Relaxed structures: P4/mbm YB4(110) on Cmcm Ta3N5(001)

1 cell of YB4(110) on 2 of Ta3N5(001), with [001] along [100]; the film is strained by +2.1% and −3.5% in the plane and +0.0% along its normal. The learned potential PET-MAD placed the film on the substrate, for up to three pairs of terminations. DFT then relaxed up to 6 Å on each side of the interface, with the rest of the substrate held and the rest of the film rigid, and the same atoms of each slab alone.

The interface (48 B, 50 N, 30 Ta and 12 Y atoms), relaxed in r2SCAN+rVV10:
140
Lattice="3.874 0 0 0 10.2404 0 0 0 53.76" pbc="T T F"
N 1.934 2.02 7.106
N 3.871 7.14 7.106
Ta 3.871 1.461 7.372
Ta 1.934 6.581 7.372
N 1.935 4.817 7.829
N 3.872 9.937 7.829
Ta 1.936 3.241 8.932
Ta 3.873 8.361 8.932
N 3.873 2.507 9.041
N 1.936 7.627 9.041
N 1.939 4.658 10.439
N 0.002 9.778 10.439
N 1.937 1.987 10.843
N 3.873 7.107 10.843
Ta 0.002 1.381 11.041
Ta 1.94 6.501 11.041
Ta 1.937 3.752 12.253
Ta 0 8.872 12.253
N 0 3.158 12.393
N 1.937 8.278 12.393
N 0 0.482 12.861
N 1.937 5.602 12.861
Ta 0 2.016 14.205
N 1.937 2.694 14.205
Ta 1.937 7.136 14.205
N 0 7.814 14.205
N 0 0.482 15.549
N 1.937 5.602 15.549
N 0 3.158 16.016
N 1.937 8.278 16.016
Ta 1.937 3.752 16.156
Ta 0 8.872 16.156
Ta 0 1.369 17.389
Ta 1.937 6.489 17.389
N 1.937 1.963 17.529
N 0 7.083 17.529
N 1.937 4.639 17.997
N 0 9.759 17.997
N 0 2.426 19.341
Ta 1.937 3.104 19.341
N 1.937 7.547 19.341
Ta 0 8.224 19.341
N 1.937 4.639 20.685
N 0 9.759 20.685
N 1.937 1.963 21.152
N 0 7.083 21.152
Ta 0 1.369 21.292
Ta 1.937 6.489 21.292
Ta 1.937 3.752 22.525
Ta 0 8.872 22.525
N 0 3.158 22.665
N 1.937 8.278 22.665
N 0 0.482 23.133
N 1.937 5.602 23.133
Ta 0 2.016 24.477
N 1.937 2.694 24.477
Ta 1.937 7.136 24.477
N 0 7.814 24.477
N 0 0.482 25.821
N 1.937 5.602 25.821
N 0 3.158 26.288
N 1.937 8.278 26.288
Ta 1.937 3.752 26.428
Ta 0 8.872 26.428
Ta 0 1.378 27.642
Ta 1.937 6.505 27.652
N 1.937 1.957 27.766
N 0 7.094 27.813
N 1.937 4.658 28.252
N 0 9.766 28.305
N 0.001 2.496 29.54
Ta 1.938 3.191 29.614
N 1.937 7.507 29.655
Ta 0 8.223 29.653
N 1.939 4.56 30.979
N 0.002 9.733 31.123
Ta 0.001 1.331 31.259
N 1.938 1.78 31.352
N 3.874 7.231 31.445
Ta 1.937 6.346 31.559
Y 1.939 9.678 32.881
Y 1.939 3.39 33.032
B 0 7.214 32.959
B 0.003 5.54 33.209
B 0.002 1.341 33.826
B 0.002 8.364 34.262
B 0.002 4.53 34.466
B 0.002 10.101 34.708
B 0.002 2.756 34.803
Y 1.94 6.404 34.853
B 1.151 8.983 35.397
B 2.727 8.983 35.397
B 1.151 3.844 35.522
B 2.728 3.844 35.522
Y 1.939 1.289 36.097
B 0.002 7.899 36.1
B 0.002 4.915 36.234
B 0.002 9.677 36.49
B 0.002 3.135 36.588
B 0.002 6.426 37.072
B 0.002 0.385 37.949
Y 1.939 8.306 37.938
B 0.002 2.146 37.979
Y 1.94 4.536 37.972
B 0.002 6.407 38.846
B 0.003 3.152 39.381
B 0.001 9.66 39.379
Y 1.939 1.287 39.802
B 0.003 4.931 39.773
B 0.002 7.883 39.773
B 1.149 3.846 40.462
B 2.731 3.847 40.463
B 1.147 8.966 40.463
B 2.73 8.966 40.462
Y 1.939 6.407 41.124
B 0.002 2.764 41.154
B 0.003 10.049 41.153
B 0.004 4.54 41.546
B 0.001 8.273 41.547
B 3.873 1.287 42.073
Y 1.938 3.164 42.996
B 3.873 5.511 42.977
B 0.001 7.303 42.976
Y 1.938 9.643 42.995
B 0 1.285 43.851
B 3.873 4.51 44.392
B 0 8.304 44.392
B 3.873 2.749 44.761
Y 1.935 6.408 44.834
B 3.874 10.062 44.757
B 1.15 3.8 45.503
B 2.723 3.801 45.505
B 1.15 9.011 45.503
B 2.723 9.013 45.504
Y 1.932 1.285 46.219
B 0.001 4.859 46.22
B 3.872 7.952 46.216
B 3.873 3.097 46.52
B 0.001 9.717 46.516
B 0.001 6.406 46.658

The strained slab of P4/mbm YB4(110) alone (48 B and 12 Y atoms), relaxed in r2SCAN+rVV10:
60
Lattice="3.874 0 0 0 10.2404 0 0 0 26.88" pbc="T T F"
Y 1.944 3.181 6.657
B 0.007 5.625 6.713
B 0.007 7.177 6.713
Y 1.944 9.621 6.656
B 0.006 1.281 7.439
B 0.007 4.477 7.887
B 0.007 8.325 7.886
B 0.007 2.734 8.317
B 0.007 10.069 8.316
Y 1.944 6.401 8.425
B 1.156 3.834 9.032
B 2.732 3.834 9.032
B 1.156 8.968 9.031
B 2.732 8.968 9.031
Y 1.944 1.281 9.674
B 0.007 4.915 9.747
B 0.007 7.887 9.747
B 0.007 3.153 10.122
B 0.007 9.649 10.121
B 0.007 6.401 10.646
B 0.006 0.399 11.538
B 0.007 2.163 11.539
Y 1.945 4.506 11.503
Y 1.944 8.296 11.503
B 0.007 6.401 12.418
B 0.008 3.147 12.953
B 0.006 9.655 12.951
B 0.008 4.925 13.346
B 0.007 7.877 13.345
Y 1.944 1.281 13.374
B 1.154 3.841 14.035
B 2.736 3.841 14.035
B 1.152 8.961 14.035
B 2.735 8.961 14.035
B 0.007 2.759 14.726
Y 1.944 6.401 14.696
B 0.008 10.043 14.725
B 0.008 4.534 15.118
B 0.006 8.267 15.119
B 0.004 1.281 15.645
B 0.004 5.505 16.549
B 0.005 7.297 16.548
Y 1.943 3.158 16.569
Y 1.942 9.637 16.567
B 0.005 1.279 17.423
B 0.004 4.504 17.964
B 0.005 8.298 17.964
B 0.004 2.743 18.333
B 0.005 10.056 18.329
Y 1.94 6.402 18.407
B 1.155 3.795 19.075
B 2.728 3.795 19.077
B 1.155 9.005 19.075
B 2.728 9.007 19.076
Y 1.937 1.279 19.792
B 0.006 4.853 19.792
B 0.003 7.946 19.788
B 0.004 3.091 20.092
B 0.006 9.711 20.088
B 0.006 6.4 20.23

The interface (48 B, 50 N, 30 Ta and 12 Y atoms), relaxed in r2SCAN+rVV10:
140
Lattice="3.874 0 0 0 10.2404 0 0 0 53.76" pbc="T T F"
N 1.934 2.02 6.977
N 3.871 7.14 6.977
Ta 3.871 1.461 7.243
Ta 1.934 6.581 7.243
N 1.935 4.817 7.699
N 3.872 9.937 7.699
Ta 1.936 3.241 8.802
Ta 3.873 8.361 8.802
N 3.873 2.507 8.912
N 1.936 7.627 8.912
N 1.939 4.658 10.31
N 0.002 9.778 10.31
N 1.937 1.987 10.714
N 3.873 7.107 10.714
Ta 0.002 1.381 10.912
Ta 1.94 6.501 10.912
Ta 1.937 3.752 12.124
Ta 0 8.872 12.124
N 0 3.158 12.264
N 1.937 8.278 12.264
N 0 0.482 12.732
N 1.937 5.602 12.732
Ta 0 2.016 14.075
N 1.937 2.694 14.075
Ta 1.937 7.136 14.075
N 0 7.814 14.075
N 0 0.482 15.419
N 1.937 5.602 15.419
N 0 3.158 15.887
N 1.937 8.278 15.887
Ta 1.937 3.752 16.027
Ta 0 8.872 16.027
Ta 0 1.369 17.26
Ta 1.937 6.489 17.26
N 1.937 1.963 17.4
N 0 7.083 17.4
N 1.937 4.639 17.868
N 0 9.759 17.868
N 0 2.426 19.212
Ta 1.937 3.104 19.212
N 1.937 7.547 19.212
Ta 0 8.224 19.212
N 1.937 4.639 20.555
N 0 9.759 20.555
N 1.937 1.963 21.023
N 0 7.083 21.023
Ta 0 1.369 21.163
Ta 1.937 6.489 21.163
Ta 1.937 3.752 22.396
Ta 0 8.872 22.396
N 0 3.158 22.536
N 1.937 8.278 22.536
N 0 0.482 23.004
N 1.937 5.602 23.004
Ta 0 2.016 24.348
N 1.937 2.694 24.348
Ta 1.937 7.136 24.348
N 0 7.814 24.348
N 0 0.482 25.691
N 1.937 5.602 25.691
N 0 3.158 26.159
N 1.937 8.278 26.159
Ta 1.937 3.752 26.299
Ta 0 8.872 26.299
Ta 0 1.371 27.505
Ta 1.937 6.515 27.512
N 1.937 1.964 27.695
N 0 7.09 27.692
N 1.937 4.641 28.117
N 0 9.765 28.118
Ta 1.937 3.203 29.545
N 1.937 7.62 29.484
N 0 2.413 29.556
Ta 0 8.311 29.564
N 1.937 4.697 30.72
N 0 9.865 30.771
Ta 1.937 6.457 31.233
Ta 0 1.358 31.265
N 1.937 2.004 31.445
N 0 7.062 31.366
B 1.937 2.053 32.955
B 1.937 5.343 33.398
B 1.937 8.971 33.447
Y 3.874 7.229 33.698
B 1.937 0.51 33.757
B 1.937 3.572 33.775
B 0.788 4.656 34.429
B 3.086 4.656 34.429
B 0.787 9.69 34.458
B 3.087 9.69 34.458
Y 0 2.058 35.053
B 1.937 5.702 35.202
B 1.937 8.66 35.23
B 1.937 3.945 35.546
B 1.937 0.182 35.553
B 1.937 7.178 36.134
B 1.937 1.188 36.975
B 1.937 2.956 36.977
Y 0 5.314 36.971
Y 3.873 9.046 36.985
B 1.936 7.182 37.885
B 1.936 0.198 38.409
B 1.937 3.93 38.411
Y 3.873 2.065 38.832
B 1.937 5.708 38.804
B 1.936 8.66 38.804
B 0.791 4.625 39.493
B 3.083 4.624 39.493
B 0.79 9.744 39.493
B 3.082 9.744 39.493
B 1.937 0.586 40.184
B 1.936 3.542 40.184
Y 3.873 7.185 40.154
B 1.938 5.318 40.577
B 1.936 9.051 40.577
B 1.937 2.065 41.11
Y 0 0.205 42.001
Y 3.873 3.925 42.004
B 1.936 6.279 42.002
B 1.938 8.09 42.002
B 1.937 2.066 42.902
B 1.936 5.316 43.414
B 1.938 9.055 43.415
B 1.937 0.582 43.797
B 1.936 3.55 43.797
Y 0.003 7.188 43.875
B 0.784 4.627 44.497
B 3.086 4.628 44.497
B 0.787 9.745 44.498
B 3.088 9.745 44.497
Y 0 2.065 45.12
B 1.935 5.731 45.21
B 1.936 8.641 45.21
B 1.936 0.154 45.632
B 1.933 3.976 45.629
B 1.922 7.186 46.087
B 1.935 1.287 46.827
B 1.933 2.85 46.832
Y 3.872 5.29 46.877
Y 0.001 9.082 46.879

The strained slab of P4/mbm YB4(110) alone (48 B and 12 Y atoms), relaxed in r2SCAN+rVV10:
60
Lattice="3.874 0 0 0 10.2404 0 0 0 26.88" pbc="T T F"
B 1.938 1.911 6.662
B 1.938 5.212 6.779
B 1.938 8.85 6.778
B 1.938 0.371 7.101
B 1.938 3.45 7.101
Y 0.001 7.03 7.088
B 0.783 4.53 7.792
B 3.094 4.53 7.792
B 0.783 9.531 7.792
B 3.093 9.531 7.792
Y 0.001 1.911 8.498
B 1.938 5.562 8.568
B 1.938 8.5 8.568
B 1.938 0.014 8.901
B 1.938 3.807 8.902
B 1.939 7.031 9.481
B 1.938 1.022 10.328
B 1.939 2.799 10.328
Y 0.002 5.169 10.328
Y 0.001 8.893 10.328
B 1.938 7.031 11.237
B 1.938 0.044 11.761
B 1.939 3.776 11.763
Y 0.001 1.911 12.184
B 1.939 5.555 12.155
B 1.938 8.507 12.155
B 0.793 4.471 12.845
B 3.085 4.471 12.844
B 0.792 9.591 12.844
B 3.084 9.591 12.845
B 1.939 0.432 13.535
B 1.938 3.389 13.535
Y 0.001 7.032 13.506
B 1.94 5.164 13.928
B 1.938 8.897 13.928
B 1.939 1.911 14.461
Y 0.002 0.052 15.352
Y 0.001 3.771 15.355
B 1.938 6.126 15.354
B 1.94 7.936 15.354
B 1.939 1.912 16.253
B 1.938 5.162 16.765
B 1.94 8.901 16.766
B 1.939 0.428 17.148
B 1.938 3.396 17.148
Y 0.005 7.034 17.226
B 0.786 4.473 17.848
B 3.088 4.474 17.848
B 0.789 9.591 17.849
B 3.09 9.591 17.848
Y 0.002 1.911 18.471
B 1.937 5.577 18.561
B 1.938 8.487 18.561
B 1.938 0 18.984
B 1.935 3.823 18.981
B 1.924 7.032 19.439
B 1.938 1.133 20.178
B 1.935 2.697 20.183
Y 0 5.136 20.228
Y 0.003 8.928 20.23
